Relaxed structures from a DFT study of Si(nPr)Cl3 adsorbed on W(110), with half a layer of O in threefold hollows (2×1)

They can include metastable forms and reference structures, such as a clean host or a free molecule. Learned potentials proposed many of the starting structures, and made any amorphous part.

A slab (C3Cl3H7O8SiW64), relaxed in r2SCAN+rVV10 with the first 32 atoms held:
86
Lattice="10.9511 0 0 -3.6504 10.3248 0 0 0 29" pbc="T T F"
W 0.913 1.291 5
W 3.65 1.291 5
W 6.388 1.291 5
W 9.126 1.291 5
W 0 3.872 5
W 2.738 3.872 5
W 5.476 3.872 5
W 8.213 3.872 5
W -0.913 6.453 5
W 1.825 6.453 5
W 4.563 6.453 5
W 7.301 6.453 5
W -1.825 9.034 5
W 0.913 9.034 5
W 3.65 9.034 5
W 6.388 9.034 5
W 0 0 7.235
W 2.738 0 7.235
W 5.476 0 7.235
W 8.213 0 7.235
W -0.913 2.581 7.235
W 1.825 2.581 7.235
W 4.563 2.581 7.235
W 7.301 2.581 7.235
W -1.825 5.162 7.235
W 0.913 5.162 7.235
W 3.65 5.162 7.235
W 6.388 5.162 7.235
W -2.738 7.744 7.235
W 0 7.744 7.235
W 2.738 7.744 7.235
W 5.476 7.744 7.235
W 0.902 1.301 9.5
W 3.634 1.305 9.457
W 6.38 1.3 9.499
W 9.108 1.302 9.461
W -0.01 3.882 9.5
W 2.719 3.885 9.46
W 5.467 3.882 9.499
W 8.195 3.882 9.46
W -0.923 6.464 9.5
W 1.807 6.464 9.46
W 4.554 6.463 9.499
W 7.284 6.465 9.464
W -1.837 9.043 9.502
W 0.896 9.045 9.458
W 3.643 9.043 9.499
W 6.372 9.045 9.464
W 5.378 0.084 11.661
W 10.851 0.085 11.666
W 1.841 2.56 11.714
W 7.318 2.555 11.717
W 4.466 2.665 11.662
W 9.942 2.665 11.664
W 0.926 5.138 11.719
W 6.402 5.134 11.711
W 3.549 5.244 11.664
W 9.028 5.242 11.662
W 0.017 7.718 11.709
W 5.483 7.718 11.714
W 2.634 7.825 11.663
W 8.107 7.819 11.682
W -0.893 10.306 11.701
W 4.577 10.299 11.717
O -1.377 8.671 12.848
O 1.349 0.91 12.855
O 6.811 0.907 12.858
O 0.421 3.487 12.86
O 5.898 3.487 12.856
O -0.493 6.072 12.861
O 4.988 6.067 12.854
O 4.071 8.649 12.857
H 1.011 9.799 14.667
Cl 7.533 7.212 14.899
H -1.466 10.193 14.867
H -0.504 7.856 15.168
Cl 6.354 10.274 15.274
H 1.82 8.594 15.673
C 1.002 9.316 15.651
C -1.493 9.659 15.822
C -0.344 8.648 15.904
Si 7.761 8.958 15.975
H 1.211 10.09 16.393
H 2.25 0.096 16.605
H -0.342 8.164 16.886
Cl 7.308 8.501 17.91

A slab (C3Cl3H7O8SiW64), relaxed in r2SCAN+rVV10 with the first 32 atoms held:
86
Lattice="10.9511 0 0 -3.6504 10.3248 0 0 0 29" pbc="T T F"
W 0.913 1.291 5
W 3.65 1.291 5
W 6.388 1.291 5
W 9.126 1.291 5
W 0 3.872 5
W 2.738 3.872 5
W 5.476 3.872 5
W 8.213 3.872 5
W -0.913 6.453 5
W 1.825 6.453 5
W 4.563 6.453 5
W 7.301 6.453 5
W -1.825 9.034 5
W 0.913 9.034 5
W 3.65 9.034 5
W 6.388 9.034 5
W 0 0 7.235
W 2.738 0 7.235
W 5.476 0 7.235
W 8.213 0 7.235
W -0.913 2.581 7.235
W 1.825 2.581 7.235
W 4.563 2.581 7.235
W 7.301 2.581 7.235
W -1.825 5.162 7.235
W 0.913 5.162 7.235
W 3.65 5.162 7.235
W 6.388 5.162 7.235
W -2.738 7.744 7.235
W 0 7.744 7.235
W 2.738 7.744 7.235
W 5.476 7.744 7.235
W 0.903 1.3 9.5
W 3.632 1.302 9.46
W 6.379 1.301 9.499
W 9.108 1.303 9.46
W -0.008 3.881 9.5
W 2.721 3.883 9.463
W 5.465 3.882 9.5
W 8.196 3.882 9.461
W -0.92 6.462 9.499
W 1.808 6.465 9.463
W 4.551 6.462 9.501
W 7.284 6.463 9.459
W -1.833 9.043 9.498
W 0.895 9.046 9.46
W 3.64 9.044 9.499
W 6.372 9.046 9.458
W 5.379 0.087 11.66
W 10.855 0.083 11.663
W 1.842 2.554 11.716
W 7.316 2.556 11.718
W 4.466 2.665 11.666
W 9.939 2.662 11.664
W 0.925 5.136 11.714
W 6.406 5.135 11.714
W 3.551 5.242 11.672
W 9.024 5.241 11.663
W 0.012 7.718 11.713
W 5.496 7.72 11.703
W 2.637 7.829 11.664
W 8.114 7.827 11.662
W -0.895 10.299 11.717
W 4.579 10.302 11.713
O 1.336 0.905 12.857
O 6.814 0.903 12.861
O 0.425 3.486 12.855
O 5.897 3.488 12.861
O -0.492 6.067 12.852
O 4.998 6.074 12.855
O -1.403 8.65 12.858
O 4.093 8.651 12.854
H 6.42 9.21 14.744
H 4.879 7.225 14.851
Cl 1.469 8.047 14.949
Cl 2.672 4.978 15.216
H 4.005 9.556 15.328
H 9.863 0.247 15.849
C 4.524 7.527 15.841
C 6.11 9.489 15.757
Si 2.809 6.875 15.987
C 4.677 9.041 16.019
H 6.81 9.021 16.452
H 5.136 6.979 16.569
H 4.373 9.333 17.029
Cl 2.168 6.823 17.921

A slab (C3Cl3H7O8SiW64), relaxed in r2SCAN+rVV10 with the first 32 atoms held:
86
Lattice="10.9511 0 0 -3.6504 10.3248 0 0 0 29" pbc="T T F"
W 0.913 1.291 5
W 3.65 1.291 5
W 6.388 1.291 5
W 9.126 1.291 5
W 0 3.872 5
W 2.738 3.872 5
W 5.476 3.872 5
W 8.213 3.872 5
W -0.913 6.453 5
W 1.825 6.453 5
W 4.563 6.453 5
W 7.301 6.453 5
W -1.825 9.034 5
W 0.913 9.034 5
W 3.65 9.034 5
W 6.388 9.034 5
W 0 0 7.235
W 2.738 0 7.235
W 5.476 0 7.235
W 8.213 0 7.235
W -0.913 2.581 7.235
W 1.825 2.581 7.235
W 4.563 2.581 7.235
W 7.301 2.581 7.235
W -1.825 5.162 7.235
W 0.913 5.162 7.235
W 3.65 5.162 7.235
W 6.388 5.162 7.235
W -2.738 7.744 7.235
W 0 7.744 7.235
W 2.738 7.744 7.235
W 5.476 7.744 7.235
W 0.904 1.3 9.498
W 3.632 1.3 9.458
W 6.378 1.301 9.5
W 9.107 1.304 9.461
W -0.01 3.881 9.499
W 2.721 3.884 9.463
W 5.465 3.883 9.501
W 8.195 3.883 9.461
W -0.922 6.462 9.499
W 1.809 6.463 9.463
W 4.552 6.461 9.504
W 7.283 6.465 9.461
W -1.834 9.043 9.499
W 0.895 9.045 9.46
W 3.641 9.045 9.498
W 6.371 9.048 9.457
W 5.377 0.081 11.665
W 10.852 0.084 11.662
W 1.837 2.552 11.707
W 7.315 2.559 11.718
W 4.464 2.657 11.657
W 9.937 2.664 11.665
W 0.921 5.135 11.712
W 6.402 5.139 11.718
W 3.543 5.236 11.686
W 9.022 5.247 11.664
W 0.015 7.719 11.715
W 5.495 7.725 11.708
W 2.637 7.826 11.658
W 8.116 7.829 11.663
W -0.897 10.298 11.715
W 4.578 10.304 11.713
O 1.336 0.906 12.854
O 6.811 0.909 12.858
O 0.427 3.487 12.854
O 5.892 3.486 12.855
O -0.488 6.069 12.857
O 5 6.097 12.856
O -1.4 8.65 12.86
O 4.078 8.654 12.854
H 1.94 7.15 14.525
Cl 3.092 4.353 14.808
H 2.433 9.628 14.828
H 4.266 7.767 15.024
H 0.752 9.211 15.202
C 2.16 7.588 15.509
C 1.791 9.066 15.509
C 3.643 7.363 15.828
Cl 6.11 5.279 15.895
Si 4.111 5.602 16.108
H 1.526 7.047 16.219
H 1.91 9.498 16.505
H 3.924 7.899 16.743
Cl 3.558 4.997 17.978

A slab (C3Cl3H7O8SiW64), relaxed in r2SCAN+rVV10 with the first 32 atoms held:
86
Lattice="10.9511 0 0 -3.6504 10.3248 0 0 0 29" pbc="T T F"
W 0.913 1.291 5
W 3.65 1.291 5
W 6.388 1.291 5
W 9.126 1.291 5
W 0 3.872 5
W 2.738 3.872 5
W 5.476 3.872 5
W 8.213 3.872 5
W -0.913 6.453 5
W 1.825 6.453 5
W 4.563 6.453 5
W 7.301 6.453 5
W -1.825 9.034 5
W 0.913 9.034 5
W 3.65 9.034 5
W 6.388 9.034 5
W 0 0 7.235
W 2.738 0 7.235
W 5.476 0 7.235
W 8.213 0 7.235
W -0.913 2.581 7.235
W 1.825 2.581 7.235
W 4.563 2.581 7.235
W 7.301 2.581 7.235
W -1.825 5.162 7.235
W 0.913 5.162 7.235
W 3.65 5.162 7.235
W 6.388 5.162 7.235
W -2.738 7.744 7.235
W 0 7.744 7.235
W 2.738 7.744 7.235
W 5.476 7.744 7.235
W 0.903 1.301 9.5
W 3.631 1.302 9.461
W 6.379 1.3 9.497
W 9.109 1.301 9.458
W -0.01 3.882 9.501
W 2.719 3.882 9.461
W 5.467 3.882 9.501
W 8.196 3.884 9.46
W -0.922 6.463 9.501
W 1.807 6.464 9.462
W 4.555 6.461 9.5
W 7.282 6.464 9.461
W -1.834 9.045 9.499
W 0.895 9.046 9.461
W 3.641 9.043 9.499
W 6.37 9.046 9.459
W 5.375 0.082 11.661
W 10.853 0.086 11.664
W 1.84 2.556 11.72
W 7.316 2.556 11.705
W 4.46 2.661 11.663
W 9.941 2.663 11.663
W 0.931 5.136 11.719
W 6.405 5.141 11.724
W 3.551 5.244 11.666
W 9.03 5.245 11.662
W 0.017 7.719 11.718
W 5.492 7.72 11.716
W 2.64 7.826 11.663
W 8.116 7.833 11.657
W -0.898 10.301 11.719
W 4.58 10.3 11.711
O 1.333 0.907 12.862
O 6.813 0.907 12.854
O 0.421 3.488 12.861
O 5.903 3.476 12.857
O -0.486 6.072 12.856
O 4.98 6.075 12.853
O -1.403 8.649 12.857
O 4.074 8.652 12.856
H 8.963 2.717 14.538
H 8.566 0.211 14.797
Cl 7.668 5.486 14.881
H 6.654 1.998 15
H 10.226 0.692 15.193
C 9.18 0.792 15.492
C 8.75 2.252 15.511
C 7.255 2.412 15.815
Cl 4.698 4.375 15.907
Si 6.708 4.145 16.132
H 9.353 2.805 16.238
H 9.066 0.338 16.479
H 6.987 1.848 16.718
Cl 7.218 4.717 18.025

A slab (C3Cl3H7O8SiW64), relaxed in r2SCAN+rVV10 with the first 32 atoms held:
86
Lattice="10.9511 0 0 -3.6504 10.3248 0 0 0 29" pbc="T T F"
W 0.913 1.291 5
W 3.65 1.291 5
W 6.388 1.291 5
W 9.126 1.291 5
W 0 3.872 5
W 2.738 3.872 5
W 5.476 3.872 5
W 8.213 3.872 5
W -0.913 6.453 5
W 1.825 6.453 5
W 4.563 6.453 5
W 7.301 6.453 5
W -1.825 9.034 5
W 0.913 9.034 5
W 3.65 9.034 5
W 6.388 9.034 5
W 0 0 7.235
W 2.738 0 7.235
W 5.476 0 7.235
W 8.213 0 7.235
W -0.913 2.581 7.235
W 1.825 2.581 7.235
W 4.563 2.581 7.235
W 7.301 2.581 7.235
W -1.825 5.162 7.235
W 0.913 5.162 7.235
W 3.65 5.162 7.235
W 6.388 5.162 7.235
W -2.738 7.744 7.235
W 0 7.744 7.235
W 2.738 7.744 7.235
W 5.476 7.744 7.235
W 6.372 9.043 9.44
W 0.912 1.296 9.493
W 3.64 1.304 9.486
W 6.373 1.302 9.516
W 9.113 1.3 9.454
W -0.012 3.884 9.495
W 2.723 3.883 9.457
W 5.47 3.887 9.499
W 8.195 3.886 9.458
W -0.92 6.465 9.5
W 1.808 6.469 9.462
W 4.557 6.46 9.497
W 7.287 6.468 9.458
W -1.835 9.035 9.492
W 0.887 9.048 9.475
W 3.636 9.048 9.499
W 8.083 7.843 11.62
W 5.417 0.03 11.709
W 10.877 0.076 11.65
W 7.318 2.548 11.706
W 1.794 2.585 11.694
W 4.432 2.695 11.695
W 9.924 2.668 11.653
W 6.398 5.12 11.705
W 0.926 5.154 11.712
W 3.551 5.219 11.666
W 9.025 5.241 11.654
W 0.005 7.728 11.722
W 5.498 7.701 11.704
W 2.623 7.85 11.668
W 4.605 10.295 11.694
W -0.93 10.322 11.764
O 0.407 3.512 12.849
O 6.917 0.896 12.863
O 1.296 0.957 12.861
O 5.951 3.508 12.87
O -0.504 6.061 12.857
O 4.974 6.06 12.851
O 4.098 8.626 12.851
O -1.307 8.578 13.18
Cl 4.187 0.937 13.661
H 1.527 8.547 14.36
Si -1.432 8.256 14.82
Cl 7.907 6.999 15.018
H 0.163 6.493 15.122
H 2.675 6.531 15.253
C 1.387 8.263 15.412
C 0.072 7.489 15.565
H 3.516 8.007 15.726
Cl -1.927 9.992 15.763
C 2.591 7.442 15.853
H 1.335 9.202 15.97
H -0.157 7.336 16.626
H 2.505 7.146 16.901

A slab (C3Cl3H7O8SiW64), relaxed in r2SCAN+rVV10 with the first 32 atoms held:
86
Lattice="10.9511 0 0 -3.6504 10.3248 0 0 0 29" pbc="T T F"
W 0.913 1.291 5
W 3.65 1.291 5
W 6.388 1.291 5
W 9.126 1.291 5
W 0 3.872 5
W 2.738 3.872 5
W 5.476 3.872 5
W 8.213 3.872 5
W -0.913 6.453 5
W 1.825 6.453 5
W 4.563 6.453 5
W 7.301 6.453 5
W -1.825 9.034 5
W 0.913 9.034 5
W 3.65 9.034 5
W 6.388 9.034 5
W 0 0 7.235
W 2.738 0 7.235
W 5.476 0 7.235
W 8.213 0 7.235
W -0.913 2.581 7.235
W 1.825 2.581 7.235
W 4.563 2.581 7.235
W 7.301 2.581 7.235
W -1.825 5.162 7.235
W 0.913 5.162 7.235
W 3.65 5.162 7.235
W 6.388 5.162 7.235
W -2.738 7.744 7.235
W 0 7.744 7.235
W 2.738 7.744 7.235
W 5.476 7.744 7.235
W 9.109 1.3 9.443
W 8.192 3.885 9.449
W 6.37 9.049 9.448
W 0.901 1.293 9.482
W 3.631 1.302 9.472
W 6.368 1.303 9.501
W -0.004 3.879 9.488
W 2.73 3.885 9.493
W 5.458 3.888 9.52
W -0.924 6.464 9.495
W 1.813 6.463 9.461
W 4.557 6.462 9.517
W 7.282 6.471 9.457
W -1.836 9.044 9.499
W 0.901 9.045 9.466
W 3.641 9.041 9.494
W 10.861 0.108 11.642
W 9.933 2.671 11.644
W 5.375 0.091 11.674
W 1.797 2.559 11.728
W 4.491 2.601 11.716
W 7.322 2.561 11.685
W 6.408 5.148 11.706
W 0.879 5.154 11.699
W 3.47 5.235 11.713
W 9.001 5.258 11.651
W 0.021 7.73 11.716
W 5.485 7.747 11.677
W 2.654 7.785 11.672
W 8.117 7.846 11.662
W -0.903 10.306 11.719
W 4.582 10.297 11.701
O 1.335 0.875 12.879
O 6.842 0.906 12.85
O 0.365 3.507 12.851
O 5.999 3.49 12.861
O -0.513 6.076 12.854
O -1.403 8.65 12.857
O 4.091 8.665 12.851
O 5.172 6.107 13.146
Cl 3.258 3.488 13.688
H 7.825 4.936 14.289
Si 5.305 6.287 14.804
H 7.651 2.574 15.079
Cl 6.445 7.962 15.114
H 5.592 3.944 15.28
C 7.617 4.721 15.349
H 9.227 3.275 15.473
Cl 3.419 6.626 15.499
C 6.11 4.844 15.623
C 8.156 3.337 15.677
H 8.155 5.491 15.909
H 7.995 3.094 16.73
H 5.921 4.926 16.699

A slab (C3Cl3H7O8SiW64), relaxed in r2SCAN+rVV10 with the first 32 atoms held:
86
Lattice="10.9511 0 0 -3.6504 10.3248 0 0 0 29" pbc="T T F"
W 0.913 1.291 5
W 3.65 1.291 5
W 6.388 1.291 5
W 9.126 1.291 5
W 0 3.872 5
W 2.738 3.872 5
W 5.476 3.872 5
W 8.213 3.872 5
W -0.913 6.453 5
W 1.825 6.453 5
W 4.563 6.453 5
W 7.301 6.453 5
W -1.825 9.034 5
W 0.913 9.034 5
W 3.65 9.034 5
W 6.388 9.034 5
W 0 0 7.235
W 2.738 0 7.235
W 5.476 0 7.235
W 8.213 0 7.235
W -0.913 2.581 7.235
W 1.825 2.581 7.235
W 4.563 2.581 7.235
W 7.301 2.581 7.235
W -1.825 5.162 7.235
W 0.913 5.162 7.235
W 3.65 5.162 7.235
W 6.388 5.162 7.235
W -2.738 7.744 7.235
W 0 7.744 7.235
W 2.738 7.744 7.235
W 5.476 7.744 7.235
W 9.111 1.299 9.444
W 1.809 6.466 9.44
W 0.904 1.293 9.483
W 3.633 1.302 9.471
W 6.37 1.301 9.503
W -0.006 3.877 9.484
W 2.729 3.878 9.482
W 5.466 3.881 9.517
W 8.185 3.888 9.456
W -0.922 6.465 9.494
W 4.564 6.458 9.512
W 7.281 6.473 9.467
W -1.833 9.044 9.502
W 0.906 9.043 9.468
W 3.648 9.038 9.496
W 6.372 9.05 9.457
W 10.873 0.116 11.648
W 9.936 2.666 11.643
W 3.452 5.196 11.615
W 8.997 5.263 11.649
W 5.382 0.084 11.667
W 1.801 2.549 11.734
W 4.498 2.606 11.729
W 7.322 2.568 11.692
W 0.873 5.143 11.686
W 0.039 7.726 11.71
W 5.488 7.725 11.694
W 2.684 7.752 11.673
W 8.13 7.856 11.674
W -0.889 10.313 11.72
W 4.591 10.3 11.701
W 6.42 5.173 11.755
O 6.84 0.906 12.845
O 0.361 3.504 12.845
O -0.508 6.072 12.846
O 4.086 8.679 12.848
O 1.348 0.868 12.896
O 5.993 3.494 12.869
O -1.365 8.659 12.85
O 5.544 6.274 13.324
Cl 3.283 3.556 13.673
H 2.921 6.661 14.325
Si 5.784 6.544 14.929
Cl 7.56 7.573 15.081
H 4.465 8.526 15.24
H 1.988 8.825 15.167
C 3.008 6.93 15.39
H 0.908 7.468 15.518
C 4.399 7.516 15.66
C 1.887 7.899 15.741
Cl 6.02 4.749 15.864
H 2.886 5.991 15.938
H 4.577 7.611 16.737
H 1.91 8.161 16.801

A slab (C3Cl3H7O8SiW64), relaxed in rev-vdW-DF2 with the first 32 atoms held:
86
Lattice="10.9873 0 0 -3.6624 10.3589 0 0 0 29.0957" pbc="T T F"
W 0.916 1.295 5.017
W 3.662 1.295 5.017
W 6.409 1.295 5.017
W 9.156 1.295 5.017
W 0 3.885 5.017
W 2.747 3.885 5.017
W 5.494 3.885 5.017
W 8.24 3.885 5.017
W -0.916 6.474 5.017
W 1.831 6.474 5.017
W 4.578 6.474 5.017
W 7.325 6.474 5.017
W -1.831 9.064 5.017
W 0.916 9.064 5.017
W 3.662 9.064 5.017
W 6.409 9.064 5.017
W 0 0 7.259
W 2.747 0 7.259
W 5.494 0 7.259
W 8.24 0 7.259
W -0.916 2.59 7.259
W 1.831 2.59 7.259
W 4.578 2.59 7.259
W 7.325 2.59 7.259
W -1.831 5.179 7.259
W 0.916 5.179 7.259
W 3.662 5.179 7.259
W 6.409 5.179 7.259
W -2.747 7.77 7.259
W 0 7.77 7.259
W 2.747 7.77 7.259
W 5.494 7.77 7.259
W 0.904 1.306 9.528
W 3.644 1.31 9.485
W 6.399 1.304 9.529
W 9.137 1.308 9.489
W -0.012 3.895 9.529
W 2.727 3.899 9.489
W 5.483 3.895 9.528
W 8.221 3.897 9.489
W -0.927 6.485 9.529
W 1.812 6.486 9.489
W 4.568 6.484 9.528
W 7.307 6.488 9.492
W -1.845 9.073 9.531
W 0.897 9.077 9.487
W 3.653 9.073 9.528
W 6.392 9.077 9.492
W 5.39 0.091 11.699
W 10.882 0.092 11.7
W 1.84 2.573 11.746
W 7.336 2.568 11.749
W 4.475 2.68 11.7
W 9.969 2.681 11.702
W 0.922 5.16 11.75
W 6.417 5.156 11.743
W 3.555 5.266 11.701
W 9.052 5.267 11.7
W 0.01 7.749 11.741
W 5.495 7.748 11.745
W 2.638 7.858 11.7
W 8.13 7.854 11.717
W -0.903 10.344 11.734
W 4.586 10.338 11.748
O 1.352 0.916 12.9
O 6.835 0.914 12.903
O 0.424 3.504 12.905
O 5.919 3.503 12.9
O -0.493 6.097 12.906
O 5.003 6.091 12.896
O -1.384 8.701 12.894
O 4.085 8.682 12.9
H 0.908 9.847 14.804
Cl 7.428 7.287 14.974
H -1.597 10.249 14.959
H -0.632 7.91 15.318
Cl 9.897 0.004 15.386
C 0.876 9.382 15.805
H 1.697 8.652 15.859
C -1.63 9.734 15.933
C -0.481 8.721 16.049
Si 7.648 9.031 16.082
H 1.077 10.176 16.54
H 2.116 0.16 16.707
H -0.492 8.251 17.047
Cl 7.177 8.547 18.021

A slab (C3Cl3H7O8SiW64), relaxed in vdW-DF2 with the first 32 atoms held:
86
Lattice="11.2424 0 0 -3.7475 10.5994 0 0 0 29.7714" pbc="T T F"
W 0.937 1.325 5.133
W 3.747 1.325 5.133
W 6.558 1.325 5.133
W 9.369 1.325 5.133
W 0 3.975 5.133
W 2.811 3.975 5.133
W 5.622 3.975 5.133
W 8.431 3.975 5.133
W -0.937 6.625 5.133
W 1.873 6.625 5.133
W 4.684 6.625 5.133
W 7.495 6.625 5.133
W -1.874 9.274 5.133
W 0.937 9.274 5.133
W 3.747 9.274 5.133
W 6.558 9.274 5.133
W 0 0 7.428
W 2.811 0 7.428
W 5.622 0 7.428
W 8.431 0 7.428
W -0.937 2.65 7.428
W 1.873 2.65 7.428
W 4.684 2.65 7.428
W 7.495 2.65 7.428
W -1.874 5.299 7.428
W 0.937 5.299 7.428
W 3.747 5.299 7.428
W 6.558 5.299 7.428
W -2.811 7.95 7.428
W 0 7.95 7.428
W 2.811 7.95 7.428
W 5.622 7.95 7.428
W 3.729 1.339 9.709
W 9.349 1.338 9.711
W 2.791 3.989 9.712
W 8.413 3.987 9.712
W 1.855 6.637 9.711
W 7.476 6.638 9.712
W 0.919 9.287 9.71
W 6.539 9.288 9.712
W 0.928 1.336 9.753
W 6.55 1.334 9.754
W -0.009 3.985 9.755
W 5.613 3.985 9.753
W -0.945 6.635 9.754
W 4.677 6.634 9.754
W -1.884 9.284 9.753
W 3.74 9.284 9.754
W 5.505 0.091 11.974
W 11.125 0.094 11.972
W 1.903 2.621 12.026
W 7.525 2.618 12.028
W 4.569 2.741 11.975
W 10.191 2.742 11.977
W 0.965 5.27 12.029
W 6.587 5.267 12.024
W 3.63 5.389 11.975
W 9.254 5.39 11.976
W 0.029 7.919 12.022
W 5.646 7.918 12.024
W 2.692 8.039 11.975
W 8.313 8.038 11.977
W -0.906 10.572 12.015
W 4.712 10.568 12.027
O 1.385 0.922 13.181
O 6.997 0.923 13.182
O 0.439 3.573 13.184
O 6.06 3.573 13.18
O -0.499 6.226 13.185
O 5.125 6.222 13.176
O -1.423 8.882 13.176
O 4.185 8.872 13.179
H 0.881 10.082 15.223
H -1.688 10.424 15.335
Cl 7.545 7.465 15.585
H -0.67 8.141 15.736
Cl 10.135 0.006 15.893
C 0.844 9.618 16.215
H 1.654 8.887 16.272
C -1.689 9.967 16.329
C -0.525 8.95 16.458
Si 7.835 9.275 16.597
H 1.041 10.401 16.951
H 2.177 0.183 17.053
H -0.536 8.494 17.453
Cl 7.464 8.912 18.607

A slab (C3Cl3H7O8SiW64), relaxed in rev-vdW-DF2 with the first 32 atoms held:
86
Lattice="10.9873 0 0 -3.6624 10.3589 0 0 0 29.0957" pbc="T T F"
W 0.916 1.295 5.017
W 3.662 1.295 5.017
W 6.409 1.295 5.017
W 9.156 1.295 5.017
W 0 3.885 5.017
W 2.747 3.885 5.017
W 5.494 3.885 5.017
W 8.24 3.885 5.017
W -0.916 6.474 5.017
W 1.831 6.474 5.017
W 4.578 6.474 5.017
W 7.325 6.474 5.017
W -1.831 9.064 5.017
W 0.916 9.064 5.017
W 3.662 9.064 5.017
W 6.409 9.064 5.017
W 0 0 7.259
W 2.747 0 7.259
W 5.494 0 7.259
W 8.24 0 7.259
W -0.916 2.59 7.259
W 1.831 2.59 7.259
W 4.578 2.59 7.259
W 7.325 2.59 7.259
W -1.831 5.179 7.259
W 0.916 5.179 7.259
W 3.662 5.179 7.259
W 6.409 5.179 7.259
W -2.747 7.77 7.259
W 0 7.77 7.259
W 2.747 7.77 7.259
W 5.494 7.77 7.259
W 0.904 1.297 9.511
W 3.641 1.306 9.5
W 6.386 1.307 9.531
W 9.138 1.306 9.472
W -0.003 3.891 9.518
W 2.739 3.898 9.522
W 5.475 3.9 9.548
W 8.217 3.9 9.478
W -0.926 6.485 9.524
W 1.818 6.486 9.487
W 4.571 6.482 9.544
W 7.305 6.494 9.485
W -1.842 9.074 9.529
W 0.903 9.076 9.496
W 3.652 9.07 9.523
W 6.39 9.082 9.478
W 5.389 0.096 11.713
W 10.892 0.118 11.681
W 7.34 2.574 11.717
W 9.96 2.686 11.68
W 0.88 5.173 11.73
W 6.424 5.171 11.741
W 3.479 5.259 11.742
W 9.026 5.285 11.689
W 0.017 7.758 11.748
W 2.662 7.815 11.709
W 5.497 7.772 11.71
W 8.139 7.878 11.699
W 4.592 10.335 11.732
W 1.796 2.568 11.764
W 4.504 2.61 11.751
W -0.911 10.342 11.752
O 1.34 0.88 12.928
O 6.869 0.914 12.896
O 0.365 3.52 12.897
O 6.018 3.507 12.904
O -0.51 6.098 12.898
O -1.405 8.68 12.902
O 4.106 8.698 12.895
O 5.216 6.14 13.201
Cl 3.271 3.495 13.729
H 7.91 4.911 14.338
Si 5.373 6.315 14.873
H 7.753 2.572 15.232
Cl 6.507 8.012 15.174
H 5.667 3.959 15.338
C 7.704 4.74 15.415
H 9.334 3.309 15.598
Cl 3.479 6.643 15.592
C 6.193 4.863 15.686
C 8.254 3.37 15.802
H 8.243 5.541 15.945
H 6 4.949 16.769
H 8.097 3.166 16.872

A slab (C3Cl3H7O8SiW64), relaxed in vdW-DF2 with the first 32 atoms held:
86
Lattice="11.2424 0 0 -3.7475 10.5994 0 0 0 29.7714" pbc="T T F"
W 0.937 1.325 5.133
W 3.747 1.325 5.133
W 6.558 1.325 5.133
W 9.369 1.325 5.133
W 0 3.975 5.133
W 2.811 3.975 5.133
W 5.622 3.975 5.133
W 8.431 3.975 5.133
W -0.937 6.625 5.133
W 1.873 6.625 5.133
W 4.684 6.625 5.133
W 7.495 6.625 5.133
W -1.874 9.274 5.133
W 0.937 9.274 5.133
W 3.747 9.274 5.133
W 6.558 9.274 5.133
W 0 0 7.428
W 2.811 0 7.428
W 5.622 0 7.428
W 8.431 0 7.428
W -0.937 2.65 7.428
W 1.873 2.65 7.428
W 4.684 2.65 7.428
W 7.495 2.65 7.428
W -1.874 5.299 7.428
W 0.937 5.299 7.428
W 3.747 5.299 7.428
W 6.558 5.299 7.428
W -2.811 7.95 7.428
W 0 7.95 7.428
W 2.811 7.95 7.428
W 5.622 7.95 7.428
W 0.932 1.328 9.742
W 3.731 1.335 9.724
W 9.35 1.334 9.695
W -0.003 3.98 9.734
W 2.804 3.978 9.729
W 8.399 3.993 9.705
W -0.94 6.637 9.744
W 1.858 6.641 9.688
W 7.471 6.646 9.71
W 0.934 9.283 9.726
W 6.539 9.295 9.706
W 6.537 1.337 9.761
W 5.611 3.979 9.774
W 4.689 6.631 9.771
W -1.877 9.286 9.751
W 3.749 9.276 9.757
W 10.181 2.735 11.949
W 3.53 5.337 11.915
W 9.224 5.414 11.946
W 5.507 0.098 11.982
W 11.143 0.122 11.966
W 1.861 2.6 12.033
W 7.529 2.635 11.997
W 0.91 5.266 11.992
W 0.067 7.924 12.026
W 2.765 7.942 11.998
W 5.658 7.927 12.015
W 8.349 8.082 11.952
W -0.899 10.577 12.036
W 4.723 10.565 12.018
W 4.602 2.676 12.057
W 6.607 5.322 12.073
O 1.38 0.884 13.216
O 7.034 0.929 13.17
O 0.379 3.574 13.16
O 6.176 3.598 13.202
O -0.512 6.217 13.162
O -1.411 8.863 13.172
O 4.2 8.896 13.181
O 5.866 6.508 13.721
Cl 3.434 3.723 14.115
H 8.415 5.055 14.774
Si 5.942 6.614 15.38
H 8.176 2.715 15.672
H 6.14 4.234 15.76
C 8.223 4.892 15.842
Cl 7.062 8.326 15.813
H 9.788 3.379 15.986
C 6.713 5.088 16.141
Cl 4.008 6.91 16.098
C 8.726 3.486 16.22
H 8.805 5.656 16.366
H 6.542 5.126 17.223
H 8.593 3.295 17.288
